Relaxed structures: Pm-3n V3Si(111) on Fm-3m Au(111)

3 cells of V3Si(111) on 16 of Au(111), with [11-2] along [10-1]; the film is strained by +1.6% and +1.6% in the plane and −1.2% along its normal. The learned potential PET-MAD placed the film on the substrate, for up to three pairs of terminations. DFT then relaxed up to 6 Å on each side of the interface, with the rest of the substrate held and the rest of the film rigid, and the same atoms of each slab alone.

The interface (80 Au, 27 Si and 81 V atoms), relaxed in r2SCAN+rVV10:
188
Lattice="11.6294 0 0 -5.8147 10.0714 0 0 0 35.84" pbc="T T F"
Au 0.001 1.676 6.608
Au 2.909 1.676 6.608
Au 5.816 1.676 6.608
Au 8.724 1.676 6.608
Au -1.452 4.194 6.608
Au 1.455 4.194 6.608
Au 4.362 4.194 6.608
Au 7.27 4.194 6.608
Au -2.906 6.712 6.608
Au 0.001 6.712 6.608
Au 2.909 6.712 6.608
Au 5.816 6.712 6.608
Au -4.359 9.229 6.608
Au -1.452 9.229 6.608
Au 1.455 9.229 6.608
Au 4.362 9.229 6.608
Au 1.454 2.514 9.036
Au 4.361 2.514 9.036
Au 7.269 2.514 9.036
Au 10.176 2.514 9.036
Au 0 5.032 9.036
Au 2.907 5.032 9.036
Au 5.815 5.032 9.036
Au 8.722 5.032 9.036
Au -1.454 7.55 9.036
Au 1.454 7.55 9.036
Au 4.361 7.55 9.036
Au 7.269 7.55 9.036
Au -2.907 10.067 9.036
Au 0 10.067 9.036
Au 2.908 10.067 9.036
Au 5.815 10.067 9.036
Au 1.454 0.839 11.407
Au 4.361 0.839 11.407
Au 7.268 0.839 11.407
Au 10.176 0.839 11.407
Au 0 3.357 11.407
Au 2.907 3.357 11.407
Au 5.815 3.357 11.407
Au 8.722 3.357 11.407
Au -1.454 5.875 11.407
Au 1.454 5.875 11.407
Au 4.361 5.875 11.407
Au 7.268 5.875 11.407
Au -2.907 8.393 11.407
Au 0 8.393 11.407
Au 2.907 8.393 11.407
Au 5.815 8.393 11.407
Au -0.027 1.657 13.557
Au 1.556 4.365 13.641
Au 5.902 6.585 13.65
Au 2.924 1.622 13.664
Au 5.778 1.808 13.723
Au -1.55 4.253 13.69
Au -4.242 9.124 13.733
Au 4.3 9.106 13.717
Au 8.588 1.645 13.772
Au 0.027 6.791 13.814
Au -1.42 9.223 13.88
Au 1.514 9.175 13.857
Au 4.394 4.24 14.114
Au -2.885 6.687 14.118
Au 7.28 4.189 14.218
Au 2.949 6.715 14.363
Au 1.345 2.664 15.717
Au -0.005 0.027 15.769
Au 10.209 2.437 15.842
Au 5.991 0.245 15.994
Au -0.02 5.03 15.97
Au 5.189 7.43 16.09
Au 3.989 2.108 16.18
Au -3.539 8.404 16.423
Au -0.878 7.74 16.475
Au 3.147 9.815 16.532
Au 2.898 4.918 16.633
Au 5.846 4.73 16.729
Au -2.869 5.286 16.706
Au 7.65 2.554 16.764
Au 1.746 7.488 17.334
Au 1.807 0.823 17.574
V 6.956 6.815 18.232
V 5.352 9.069 18.235
V -1.501 9.934 18.194
V 7.082 0.209 18.324
V 5.428 2.374 18.295
V -1.55 3.272 18.265
V 1.126 3.563 18.252
V -0.535 5.807 18.337
V 4.261 6.492 18.312
Si 9.483 0.822 19.016
Si 3.592 4.117 19.026
Si -2.246 7.571 18.991
V 1.605 5.804 19.45
V 3.205 8.339 19.443
V 0.207 8.434 19.438
V 3.256 1.603 19.545
V 0.224 1.773 19.517
V 7.431 2.455 19.517
V -2.645 4.959 19.475
V 6.05 5.067 19.507
V -4.226 9.135 19.501
Si 5.548 7.513 20.236
Si 5.569 0.789 20.256
Si -0.276 4.188 20.261
V 9.406 2.546 20.85
V 2.113 3.287 20.842
V 5.142 3.317 20.848
V 3.588 5.889 20.809
V -3.7 6.641 20.824
V -0.7 6.707 20.816
V -2.221 9.257 20.827
V 2.144 9.999 20.823
V 5.14 10.028 20.826
Si 1.683 0.806 21.51
Si 7.497 4.174 21.518
Si 1.679 7.527 21.484
V 4.07 1.647 22.168
V 7.04 1.679 22.17
V -0.24 2.458 22.165
V -1.754 5.022 22.17
V 1.226 5.046 22.163
V 5.57 5.807 22.168
V -4.607 8.389 22.157
V 4.061 8.371 22.158
V -0.246 9.154 22.168
Si 9.439 0.81 22.81
Si 3.617 4.17 22.808
Si -2.203 7.528 22.808
V 1.681 2.502 23.5
V 6.035 3.321 23.498
V 8.96 3.329 23.502
V 7.495 5.859 23.5
V 0.22 6.678 23.498
V 3.145 6.686 23.502
V 1.681 9.216 23.5
V -5.595 10.035 23.498
V -2.67 10.043 23.502
Si 5.558 0.813 24.168
Si -0.257 4.17 24.168
Si 5.558 7.527 24.168
V -0.722 1.661 24.804
V 7.961 1.666 24.804
V 3.615 2.469 24.805
V 2.146 5.023 24.804
V 5.092 5.018 24.804
V -2.199 5.827 24.805
V -3.668 8.38 24.804
V -0.722 8.375 24.804
V 3.615 9.184 24.805
Si 1.677 0.812 25.494
Si 7.492 4.169 25.494
Si 1.677 7.526 25.494
V 5.563 2.544 26.134
V -1.763 3.309 26.132
V 1.235 3.296 26.138
V -0.252 5.901 26.134
V 4.052 6.666 26.132
V 7.05 6.654 26.138
V 5.563 9.258 26.134
V -1.763 10.023 26.132
V 1.235 10.011 26.138
Si 9.43 0.813 26.764
Si 3.615 4.17 26.764
Si -2.2 7.527 26.764
V 0.137 1.598 27.494
V 3.128 1.75 27.492
V 7.58 2.445 27.494
V 5.952 4.955 27.494
V -2.687 5.107 27.492
V 1.765 5.802 27.494
V 0.137 8.312 27.494
V 3.128 8.464 27.492
V -4.049 9.159 27.494
Si 5.553 0.814 27.98
Si -0.262 4.171 27.98
Si 5.553 7.528 27.98
V 7.922 0.07 28.695
V 9.545 2.486 28.699
V 5.004 3.234 28.697
V 2.108 3.428 28.695
V 3.73 5.843 28.699
V -0.81 6.591 28.697
V -3.707 6.785 28.695
V -2.085 9.201 28.699
V 5.004 9.948 28.697
Si 1.676 0.813 29.263
Si 7.491 4.17 29.263
Si 1.676 7.528 29.263

The strained slab of Pm-3n V3Si(111) alone (27 Si and 81 V atoms), relaxed in r2SCAN+rVV10:
108
Lattice="11.6294 0 0 -5.8147 10.0714 0 0 0 24" pbc="T T F"
V 6.957 0.235 6.523
V 5.333 2.305 6.522
V -1.459 3.218 6.521
V 1.143 3.592 6.523
V -0.482 5.663 6.522
V 4.356 6.575 6.521
V 6.957 6.948 6.523
V 5.333 9.02 6.522
V -1.458 9.932 6.521
Si 9.424 0.8 7.127
Si 3.609 4.157 7.127
Si -2.205 7.514 7.127
V 3.221 1.538 7.705
V 0.252 1.772 7.7
V 7.349 2.448 7.697
V -2.594 4.894 7.705
V 6.067 5.129 7.7
V 1.534 5.805 7.697
V 3.221 8.252 7.705
V 0.252 8.486 7.7
V -4.28 9.162 7.697
Si 5.546 0.803 8.518
Si -0.268 4.16 8.518
Si 5.546 7.517 8.518
V 9.402 2.533 8.994
V 2.114 3.282 8.994
V 5.114 3.31 9
V 3.588 5.89 8.994
V -3.701 6.639 8.994
V -0.701 6.667 9
V -2.227 9.247 8.994
V 2.114 9.996 8.994
V 5.114 10.024 9
Si 1.668 0.804 9.707
Si 7.483 4.162 9.707
Si 1.668 7.519 9.707
V 4.044 1.666 10.366
V 7.035 1.672 10.372
V -0.262 2.434 10.37
V -1.771 5.023 10.366
V 1.22 5.029 10.372
V 5.553 5.791 10.37
V -4.595 8.386 10.372
V 4.044 8.38 10.366
V -0.262 9.148 10.37
Si 9.419 0.808 11.002
Si 3.604 4.165 11.002
Si -2.211 7.522 11.002
V 1.666 2.496 11.69
V 6.02 3.316 11.688
V 8.945 3.324 11.692
V 7.481 5.853 11.69
V 0.205 6.673 11.688
V 3.13 6.681 11.692
V 1.666 9.211 11.69
V -5.61 10.03 11.688
V -2.684 10.038 11.692
Si 5.543 0.807 12.358
Si -0.272 4.165 12.358
Si 5.543 7.522 12.358
V -0.737 1.656 12.994
V 7.946 1.661 12.994
V 3.6 2.464 12.995
V 2.131 5.018 12.994
V 5.077 5.013 12.994
V -2.214 5.821 12.995
V -3.683 8.375 12.994
V -0.737 8.37 12.994
V 3.6 9.178 12.995
Si 1.662 0.807 13.684
Si 7.477 4.164 13.684
Si 1.662 7.521 13.684
V 5.548 2.539 14.325
V -1.778 3.304 14.322
V 1.22 3.291 14.328
V -0.267 5.896 14.325
V 7.035 6.648 14.328
V 4.037 6.661 14.322
V 5.548 9.253 14.325
V -1.778 10.018 14.322
V 1.22 10.005 14.328
Si 9.415 0.808 14.954
Si 3.6 4.165 14.954
Si -2.215 7.522 14.954
V 0.122 1.593 15.684
V 3.113 1.745 15.682
V 7.565 2.439 15.684
V 5.937 4.95 15.684
V -2.702 5.102 15.682
V 1.75 5.796 15.684
V 0.122 8.307 15.684
V 3.113 8.459 15.682
V -4.064 9.153 15.684
Si 5.538 0.808 16.17
Si -0.277 4.166 16.17
Si 5.538 7.523 16.17
V 7.907 0.065 16.885
V 9.53 2.481 16.889
V 4.989 3.229 16.887
V 2.093 3.422 16.885
V 3.715 5.838 16.889
V -0.825 6.586 16.887
V -3.722 6.779 16.885
V -2.1 9.195 16.889
V 4.989 9.943 16.887
Si 1.661 0.808 17.453
Si 7.476 4.165 17.453
Si 1.661 7.522 17.453

The interface (80 Au, 27 Si and 81 V atoms), relaxed in r2SCAN+rVV10:
188
Lattice="11.6294 0 0 -5.8147 10.0714 0 0 0 35.84" pbc="T T F"
Au 0.001 1.676 6.77
Au 2.909 1.676 6.77
Au 5.816 1.676 6.77
Au 8.724 1.676 6.77
Au -1.452 4.194 6.77
Au 1.455 4.194 6.77
Au 4.362 4.194 6.77
Au 7.27 4.194 6.77
Au -2.906 6.712 6.77
Au 0.001 6.712 6.77
Au 2.909 6.712 6.77
Au 5.816 6.712 6.77
Au -4.359 9.229 6.77
Au -1.452 9.229 6.77
Au 1.455 9.229 6.77
Au 4.362 9.229 6.77
Au 1.454 2.514 9.198
Au 4.361 2.514 9.198
Au 7.269 2.514 9.198
Au 10.176 2.514 9.198
Au 0 5.032 9.198
Au 2.907 5.032 9.198
Au 5.815 5.032 9.198
Au 8.722 5.032 9.198
Au -1.454 7.55 9.198
Au 1.454 7.55 9.198
Au 4.361 7.55 9.198
Au 7.269 7.55 9.198
Au -2.907 10.067 9.198
Au 0 10.067 9.198
Au 2.908 10.067 9.198
Au 5.815 10.067 9.198
Au 1.454 0.839 11.569
Au 4.361 0.839 11.569
Au 7.268 0.839 11.569
Au 10.176 0.839 11.569
Au 0 3.357 11.569
Au 2.907 3.357 11.569
Au 5.815 3.357 11.569
Au 8.722 3.357 11.569
Au -1.454 5.875 11.569
Au 1.454 5.875 11.569
Au 4.361 5.875 11.569
Au 7.268 5.875 11.569
Au -2.907 8.393 11.569
Au 0 8.393 11.569
Au 2.907 8.393 11.569
Au 5.815 8.393 11.569
Au -1.45 4.187 13.848
Au -2.898 6.715 13.838
Au 0.023 6.709 13.841
Au 2.849 1.619 13.89
Au 5.908 1.639 13.869
Au 8.796 1.615 13.888
Au 1.475 4.13 13.943
Au 7.215 4.219 13.941
Au 4.356 4.278 13.875
Au 2.939 6.802 13.892
Au -4.439 9.204 13.902
Au -1.394 9.263 13.94
Au 0.03 1.614 14.049
Au 5.749 6.73 14.075
Au 1.515 9.283 14.081
Au 4.374 9.235 14.233
Au 4.399 2.513 15.951
Au 7.387 2.404 16.25
Au -1.468 2.585 16.2
Au 0.049 4.918 16.216
Au 8.665 5.044 16.204
Au -4.235 7.519 16.201
Au 1.418 7.468 16.202
Au -1.358 7.602 16.206
Au 2.964 5.16 16.258
Au -3.011 10.015 16.258
Au 0.171 0.469 16.937
Au 4.731 7.181 16.935
Au 2.461 9.941 16.94
Au 5.416 0.094 17.202
Au 1.803 2.818 17.207
Au 5.97 4.605 17.206
Si -1.435 5.869 18.09
Si 4.398 9.22 18.164
Si 4.393 2.505 18.288
V 9.795 1.833 18.666
V 8.208 4.103 18.659
V 1.096 5.01 18.659
V 2.278 7.502 18.655
V -4.701 8.228 18.656
V -1.937 8.468 18.659
V 2.264 0.767 18.762
V 6.96 1.534 18.758
V 3.952 5.211 18.761
Si 0.502 2.556 19.488
Si 6.383 5.846 19.49
Si 0.483 9.18 19.485
V 8.738 0.063 19.917
V -1.491 4.155 19.946
V 4.339 7.487 19.913
V -5.712 10.035 19.92
V 4.329 0.75 19.966
V 5.94 3.324 19.976
V 2.904 3.433 19.97
V 0.089 6.656 19.951
V -2.873 6.775 19.957
Si 8.294 2.506 20.682
Si 2.438 5.882 20.681
Si -3.372 9.192 20.681
V 6.33 0.873 21.295
V 2.012 1.636 21.294
V 10.654 1.622 21.31
V 0.498 4.245 21.317
V 4.827 4.997 21.295
V 7.845 4.996 21.319
V 6.307 7.588 21.312
V -0.985 8.334 21.314
V 2.02 8.367 21.306
Si 4.389 2.503 21.948
Si 4.39 9.218 21.94
Si -1.425 5.862 21.974
V 3.932 0.013 22.607
V 8.284 0.783 22.607
V 6.777 3.349 22.603
V -1.884 3.365 22.616
V 2.463 4.147 22.604
V 0.967 6.709 22.61
V 3.932 6.732 22.61
V -3.353 7.506 22.614
V -4.856 10.061 22.605
Si 0.515 2.506 23.273
Si 6.328 5.86 23.274
Si 0.515 9.22 23.274
V 10.204 0.837 23.958
V 2.928 1.657 23.956
V 5.854 1.665 23.96
V 4.389 4.194 23.958
V -2.886 5.014 23.956
V 0.039 5.022 23.96
V -1.426 7.552 23.958
V 2.928 8.371 23.956
V 5.853 8.379 23.96
Si 8.265 2.505 24.631
Si 2.45 5.862 24.631
Si -3.365 9.219 24.631
V 4.844 0.007 25.244
V 7.812 0.003 25.243
V 0.51 0.792 25.243
V -0.971 3.365 25.244
V 1.997 3.36 25.243
V 6.325 4.149 25.243
V -3.817 6.718 25.243
V 4.844 6.722 25.244
V 0.51 7.506 25.243
Si 4.385 2.505 25.942
Si -1.429 5.862 25.942
Si 4.385 9.219 25.942
V 2.487 0.868 26.621
V 9.736 1.613 26.623
V 6.753 1.673 26.618
V 8.302 4.225 26.621
V 0.938 5.03 26.618
V 3.922 4.97 26.623
V 2.487 7.582 26.621
V -1.893 8.327 26.623
V 6.753 8.387 26.618
Si 0.51 2.505 27.116
Si 6.325 5.862 27.116
Si 0.51 9.219 27.116
V 0.005 0.103 27.95
V 5.82 3.461 27.95
V 0.005 6.818 27.95
V 4.497 0.785 27.952
V 2.84 3.268 27.951
V -1.318 4.142 27.952
V -2.975 6.625 27.951
V 4.497 7.499 27.952
V 2.839 9.982 27.951
Si 8.26 2.503 28.508
Si 2.445 5.861 28.508
Si -3.37 9.218 28.508
V 6.484 0.691 29.089
V 1.762 1.583 29.089
V -0.915 1.867 29.085
V 0.67 4.048 29.089
V 7.576 4.94 29.089
V 4.899 5.224 29.085
V 6.485 7.406 29.089
V 1.762 8.297 29.089
V -0.915 8.581 29.085

The strained slab of Pm-3n V3Si(111) alone (27 Si and 81 V atoms), relaxed in r2SCAN+rVV10:
108
Lattice="11.6294 0 0 -5.8147 10.0714 0 0 0 24" pbc="T T F"
Si 4.39 2.508 6.521
Si -1.425 5.865 6.521
Si 4.39 9.222 6.521
V 2.321 0.87 7.112
V 6.84 1.527 7.111
V 9.82 1.752 7.113
V 8.136 4.227 7.112
V 1.024 4.884 7.111
V 4.006 5.108 7.113
V 2.321 7.584 7.112
V 6.84 8.241 7.111
V -1.809 8.465 7.113
Si 0.511 2.503 7.83
Si 6.326 5.86 7.83
Si 0.511 9.217 7.83
V 8.743 0.071 8.297
V 4.317 0.778 8.293
V 5.919 3.3 8.298
V 2.929 3.428 8.297
V -1.498 4.136 8.293
V 0.104 6.657 8.298
V -2.886 6.785 8.297
V 4.317 7.493 8.293
V -5.71 10.014 8.298
Si 8.265 2.504 9.035
Si 2.451 5.861 9.035
Si -3.364 9.218 9.035
V 6.317 0.879 9.67
V 2.02 1.641 9.667
V 10.642 1.629 9.666
V 0.502 4.236 9.671
V 4.827 4.986 9.666
V 7.834 4.998 9.667
V 6.317 7.593 9.67
V -0.988 8.343 9.666
V 2.02 8.355 9.667
Si 4.389 2.503 10.332
Si -1.426 5.86 10.332
Si 4.389 9.217 10.332
V 3.933 0.006 10.977
V 8.271 0.787 10.973
V -1.882 3.363 10.977
V 6.779 3.354 10.975
V 2.456 4.144 10.973
V 0.964 6.711 10.975
V 3.933 6.72 10.976
V -3.359 7.501 10.973
V -4.851 10.068 10.975
Si 0.513 2.503 11.642
Si 6.328 5.86 11.642
Si 0.513 9.217 11.642
V 10.204 0.836 12.323
V 2.928 1.655 12.321
V 5.853 1.663 12.325
V 4.389 4.193 12.323
V -2.887 5.012 12.321
V 0.038 5.02 12.325
V -1.426 7.55 12.323
V 2.928 8.369 12.321
V 5.853 8.377 12.325
Si 8.264 2.503 12.996
Si 2.45 5.86 12.996
Si -3.365 9.217 12.996
V 4.843 0.006 13.608
V 7.812 0.002 13.608
V 0.51 0.79 13.608
V -0.971 3.363 13.608
V 1.997 3.359 13.608
V 6.325 4.147 13.608
V -3.818 6.716 13.608
V 4.843 6.72 13.608
V 0.51 7.504 13.608
Si 4.385 2.503 14.306
Si -1.43 5.86 14.306
Si 4.385 9.217 14.306
V 2.487 0.867 14.986
V 9.736 1.611 14.988
V 6.753 1.671 14.983
V 8.301 4.224 14.986
V 0.938 5.029 14.983
V 3.921 4.968 14.988
V 2.487 7.581 14.986
V -1.893 8.325 14.988
V 6.753 8.386 14.983
Si 0.51 2.503 15.481
Si 6.325 5.86 15.481
Si 0.51 9.217 15.481
V 0.005 0.102 16.314
V 4.497 0.783 16.317
V 2.839 3.266 16.316
V 5.82 3.459 16.314
V -1.318 4.14 16.317
V -2.976 6.623 16.316
V 0.005 6.816 16.314
V 4.497 7.497 16.317
V 2.839 9.981 16.316
Si 8.259 2.502 16.872
Si 2.445 5.859 16.872
Si -3.37 9.216 16.872
V -0.916 1.865 17.45
V 4.899 5.223 17.45
V -0.916 8.58 17.45
V 6.484 0.69 17.454
V 1.761 1.581 17.454
V 0.669 4.047 17.454
V 7.576 4.938 17.454
V 6.484 7.404 17.454
V 1.761 8.296 17.454
